Relaxed surfaces of ZnMg4S5 (P2/m)

Miller indices refer to the conventional cell with roughly a = 6.4 Å, b = 3.7 Å, c = 15.2 Å, beta = 91.5°. A slab's termination, or an adsorbate's site, needn't be the most stable one. Unless it was free, the lattice is the bulk crystal's, which may come from another functional.

A (203) slab (32 Mg, 40 S and 8 Zn atoms), relaxed in r2SCAN+rVV10:
80
Lattice="3.693 0 0 0 36.2967 0 0 0 23.3146" pbc="T T F"
S 1.846 35.354 7.029
S 0 17.391 7.309
Zn 0 33.999 7.397
S 1.846 2.747 7.474
Mg 0 0.934 7.577
S 1.846 6.395 7.606
Mg 1.846 19.104 7.634
S 0 20.96 7.559
S 1.846 10.05 7.676
S 1.846 13.724 7.711
S 0 24.599 7.667
Mg 0 4.568 7.756
Mg 1.846 22.741 7.803
S 0 28.247 7.757
S 0 31.8 7.815
Mg 0 8.202 7.851
Mg 0 11.809 7.932
Mg 1.846 26.405 7.9
Mg 1.846 30.088 7.944
Zn 0 15.208 7.98
Zn 0 17.61 9.694
S 0 0.886 10.061
Mg 1.846 2.66 10.101
S 1.846 19 10.142
Mg 1.846 6.336 10.218
Mg 0 20.859 10.19
S 0 4.489 10.264
S 0 8.174 10.341
Mg 1.846 10.024 10.306
S 1.846 22.689 10.317
Mg 0 24.506 10.259
Mg 0 28.167 10.339
S 0 11.861 10.405
Mg 1.846 13.754 10.379
S 1.846 26.344 10.414
Mg 0 31.785 10.37
S 0 15.456 10.474
S 1.846 30.005 10.491
S 1.846 33.691 10.578
Zn 0 35.05 10.82
Zn 0 1.247 12.494
S 1.846 2.606 12.736
S 1.846 6.292 12.823
S 0 20.841 12.84
Mg 0 4.511 12.945
S 1.846 9.953 12.9
Mg 1.846 22.542 12.935
S 0 24.436 12.91
Mg 0 8.13 12.975
S 1.846 13.608 12.998
Mg 1.846 26.273 13.009
S 0 28.123 12.974
Mg 0 11.791 13.055
Mg 0 15.437 13.125
Mg 1.846 29.961 13.097
S 0 31.808 13.05
S 1.846 17.296 13.172
Mg 1.846 33.637 13.214
S 0 35.411 13.253
Zn 0 18.687 13.621
Zn 0 21.088 15.335
Mg 1.846 6.208 15.37
Mg 1.846 9.891 15.415
Mg 0 24.488 15.383
S 0 4.497 15.499
Mg 1.846 13.555 15.512
Mg 0 28.095 15.464
S 0 8.05 15.558
S 0 11.698 15.648
S 1.846 22.572 15.604
S 1.846 26.247 15.639
Mg 0 31.728 15.558
Mg 1.846 17.193 15.681
S 1.846 29.901 15.708
Mg 0 35.363 15.737
S 0 15.337 15.756
S 1.846 33.55 15.841
Zn 0 2.298 15.917
S 0 18.906 16.006
S 1.846 0.942 16.285

A (102) slab (48 Mg, 60 S and 12 Zn atoms), relaxed in r2SCAN+rVV10:
120
Lattice="7.3859 0 0 0 20.0891 0 0 0 28.7818" pbc="T T F"
S 0 3.366 6.916
S 3.693 0.223 7.421
Mg 1.606 1.663 7.48
Mg 5.78 1.663 7.48
S 0 19.894 7.549
S 0 16.522 7.79
S 3.693 16.586 7.764
Mg 1.854 18.23 7.861
Mg 5.532 18.23 7.861
S 1.859 13.049 8.717
S 5.526 13.049 8.717
Zn 0 14.489 8.768
Zn 3.693 14.538 8.792
S 1.843 9.455 9.162
S 5.543 9.455 9.162
Mg 0 11.188 9.182
Mg 3.693 11.188 9.178
Mg 0 4.087 9.276
S 1.867 5.874 9.547
S 5.519 5.874 9.547
Mg 3.693 7.651 9.539
Mg 0 7.64 9.553
S 1.869 2.249 9.912
S 5.517 2.249 9.912
Mg 3.693 4.129 9.976
Mg 3.693 0.436 10.051
Zn 0 17.16 10.098
Zn 3.693 17.159 10.139
Mg 0 0.36 10.169
S 1.865 18.596 10.335
S 5.521 18.596 10.335
S 0 15.154 11.202
S 3.693 15.151 11.212
Mg 1.846 13.448 11.379
Mg 5.539 13.448 11.379
S 0 11.597 11.625
S 3.693 11.594 11.625
Mg 1.852 9.746 11.788
Mg 5.534 9.746 11.788
S 3.693 7.938 12.028
S 0 7.95 12.032
Mg 1.816 6.067 12.145
Mg 5.57 6.067 12.145
S 0 4.287 12.379
S 3.693 4.292 12.438
Mg 1.818 2.446 12.553
Mg 5.568 2.446 12.553
S 0 0.687 12.683
S 3.693 0.704 12.658
Zn 3.693 18.754 13.642
S 1.846 17.352 13.672
S 5.539 17.352 13.672
Zn 0 18.76 13.733
Mg 0 15.459 13.755
Mg 3.693 15.465 13.845
S 1.846 13.678 14.002
S 5.54 13.678 14.002
Mg 0 11.867 14.205
Mg 3.693 11.864 14.194
S 1.846 10.045 14.391
S 5.539 10.045 14.391
Mg 0 8.225 14.587
Mg 3.693 8.222 14.577
S 1.847 6.411 14.78
S 5.539 6.411 14.78
Mg 0 4.624 14.937
Zn 3.693 1.329 15.049
Mg 3.693 4.631 15.027
Zn 0 1.335 15.139
S 1.846 2.737 15.11
S 5.539 2.737 15.11
S 0 19.385 16.123
S 3.693 19.402 16.099
Mg 1.875 17.643 16.228
Mg 5.511 17.643 16.228
S 0 15.797 16.344
S 3.693 15.802 16.403
Mg 1.877 14.022 16.637
Mg 5.509 14.022 16.637
S 3.693 12.139 16.75
S 0 12.151 16.754
Mg 1.841 10.343 16.994
Mg 5.545 10.343 16.994
S 0 8.495 17.157
S 3.693 8.492 17.157
Mg 1.847 6.641 17.403
Mg 5.539 6.641 17.403
S 0 4.939 17.569
S 3.693 4.935 17.58
S 1.828 1.493 18.446
S 5.558 1.493 18.446
Zn 0 2.93 18.643
Mg 3.693 19.729 18.613
Zn 3.693 2.929 18.683
Mg 0 19.653 18.731
Mg 0 15.96 18.806
S 1.824 17.84 18.87
S 5.562 17.84 18.87
Mg 0 12.438 19.243
Mg 3.693 12.449 19.229
S 1.826 14.215 19.235
S 5.559 14.215 19.235
Mg 3.693 16.002 19.506
Mg 0 8.901 19.604
Mg 3.693 8.901 19.6
S 1.85 10.634 19.62
S 5.536 10.634 19.62
Zn 0 5.551 19.99
Zn 3.693 5.6 20.014
S 1.834 7.04 20.065
S 5.552 7.04 20.065
Mg 1.839 1.859 20.921
Mg 5.547 1.859 20.921
S 0 3.503 21.018
S 3.693 3.567 20.992
S 3.693 0.195 21.233
Mg 2.087 18.427 21.302
Mg 5.299 18.427 21.302
S 0 19.866 21.361
S 3.693 16.723 21.865

A (101) slab (32 Mg, 40 S and 8 Zn atoms), relaxed in r2SCAN+rVV10:
80
Lattice="7.3859 0 0 0 16.6014 0 0 0 25.9866" pbc="T T F"
S 5.539 7.347 6.988
Mg 3.945 8.986 7.694
Mg 7.133 8.986 7.694
S 1.846 10.467 7.736
S 5.539 10.858 7.875
Mg 0.061 12.367 8.375
Mg 3.632 12.367 8.375
S 1.846 14.184 8.421
S 5.539 14.238 8.459
S 0.006 1.242 8.585
S 3.687 1.242 8.585
Zn 3.704 15.615 8.963
Zn 7.375 15.615 8.963
Mg 1.846 2.864 9.15
Mg 5.539 2.856 9.16
Mg 5.539 6.419 9.289
S 0.023 4.68 9.365
S 3.67 4.68 9.365
Mg 1.846 6.334 9.933
S 0.031 8.27 10.064
S 3.662 8.27 10.064
Mg 1.846 10.058 10.391
Mg 5.539 10.136 10.473
S 0.025 11.904 10.796
S 3.668 11.904 10.796
Zn 0.014 1.102 10.989
Zn 3.679 1.102 10.989
Mg 5.539 13.801 11.07
Mg 1.846 13.774 11.178
S 0.006 15.452 11.44
S 3.687 15.452 11.44
S 1.846 2.407 11.633
S 5.539 2.384 11.627
Mg 3.725 4.241 11.929
Mg 7.354 4.241 11.929
S 5.539 6.02 12.289
S 1.846 6.017 12.382
Mg 3.73 7.795 12.625
Mg 7.349 7.795 12.625
S 1.846 9.598 13.001
S 5.539 9.625 12.986
Mg 0.037 11.428 13.361
Mg 3.656 11.428 13.361
S 5.539 13.206 13.604
S 1.846 13.203 13.698
Mg 0.032 14.983 14.058
Mg 3.661 14.983 14.058
S 1.846 0.238 14.36
S 5.539 0.215 14.354
S 3.699 3.771 14.546
S 7.379 3.771 14.546
Mg 5.539 5.449 14.808
Mg 1.846 5.423 14.916
Zn 3.707 1.52 14.998
Zn 7.372 1.52 14.998
S 3.718 7.319 15.191
S 7.36 7.319 15.191
Mg 1.846 9.088 15.513
Mg 5.539 9.165 15.596
S 3.724 10.954 15.923
S 7.355 10.954 15.923
Mg 5.539 12.89 16.054
S 3.715 14.543 16.622
S 7.363 14.543 16.622
Mg 1.846 12.805 16.698
Mg 1.846 16.367 16.826
Mg 5.539 16.359 16.837
Zn 0.011 3.609 17.024
Zn 3.682 3.609 17.024
S 3.699 1.38 17.402
S 7.38 1.38 17.402
S 1.846 4.986 17.527
S 5.539 5.039 17.566
Mg 3.754 6.856 17.612
Mg 7.325 6.856 17.612
S 1.846 8.366 18.112
S 5.539 8.756 18.25
Mg 0.252 10.237 18.293
Mg 3.44 10.237 18.293
S 1.846 11.877 18.999

A (11-4) slab (40 Mg, 50 S and 10 Zn atoms), relaxed in r2SCAN+rVV10:
100
Lattice="7.3852 0 0 -0.3572 19.6904 0 0 0 25.24" pbc="T T F"
S 0.769 15.859 6.962
S 4.418 15.924 7.032
S 0.727 12.348 7.419
S 4.45 12.358 7.411
Mg 2.599 14.142 7.361
Mg 6.277 14.206 7.398
Zn 2.562 17.106 7.375
S 0.733 8.781 7.762
S 4.419 8.804 7.755
Mg 2.574 10.608 7.768
Mg 6.283 10.603 7.78
S 0.699 1.549 7.953
S 0.71 5.23 7.976
S 4.396 5.218 8.024
S 4.42 1.718 8.146
Mg 2.591 7.04 8.096
Mg 6.236 7.043 8.07
Mg 6.305 3.442 8.287
Mg 2.47 3.472 8.275
Zn 6.13 0.308 8.37
S 2.565 18.181 9.397
Mg 0.728 16.288 9.543
S 6.298 18.128 9.453
Zn 1.253 0.076 9.618
Mg 4.492 16.292 9.587
S 2.599 14.478 9.886
S 6.293 14.481 9.886
Mg 0.751 12.66 10.009
Mg 4.432 12.66 10.009
S 2.585 10.834 10.268
S 6.277 10.838 10.278
Zn 4.312 2.068 10.449
Mg 0.737 9.027 10.384
Mg 4.418 9.032 10.374
Mg 0.69 5.417 10.586
S 2.564 7.199 10.609
S 6.265 7.221 10.582
Mg 4.42 5.378 10.653
S 2.574 3.58 10.792
S 6.268 3.625 10.752
S 1.106 0.482 11.909
S 4.812 0.492 12.001
Mg 6.291 18.374 12.001
Mg 2.625 18.336 12.089
Zn 6.757 1.961 12.2
S 0.754 16.568 12.21
S 4.447 16.565 12.222
Mg 2.59 14.726 12.41
Mg 6.293 14.726 12.428
S 0.744 12.912 12.62
S 4.437 12.912 12.62
Mg 2.58 11.097 12.813
Mg 6.283 11.097 12.83
Zn 2.473 4.172 13.04
S 0.734 9.255 13.03
S 4.426 9.258 13.018
S 4.419 5.641 13.239
Mg 2.582 7.449 13.239
Mg 6.248 7.487 13.151
S 0.739 5.651 13.331
S 6.656 2.553 14.448
S 2.962 2.508 14.489
Mg 4.81 0.755 14.587
S 6.309 18.625 14.631
Mg 1.155 0.716 14.654
S 2.609 18.603 14.658
Zn 4.918 4.065 14.791
Mg 0.751 16.797 14.856
Mg 4.455 16.792 14.866
S 2.597 14.986 14.962
S 6.288 14.989 14.972
Mg 0.737 13.163 15.231
Mg 4.441 13.163 15.231
S 2.58 11.343 15.354
S 6.274 11.345 15.354
Zn 0.592 6.057 15.622
Mg 0.76 9.535 15.697
Mg 4.381 9.531 15.653
S 6.308 7.642 15.843
S 2.575 7.696 15.787
Zn 3.1 5.825 16.87
Mg 2.925 2.691 16.953
Mg 6.76 2.661 16.965
S 4.81 4.415 17.094
Mg 6.283 18.783 17.144
S 4.834 0.915 17.216
Mg 2.637 18.781 17.17
S 1.135 0.904 17.264
S 1.146 4.584 17.287
Mg 2.59 15.22 17.46
Mg 6.299 15.215 17.472
S 0.755 17.043 17.478
S 4.454 17.019 17.485
Mg 2.596 11.618 17.842
S 0.761 13.475 17.821
S 4.423 13.465 17.829
Zn 6.311 8.717 17.865
Mg 6.274 11.681 17.879
S 4.455 9.9 18.208
S 0.719 9.965 18.278
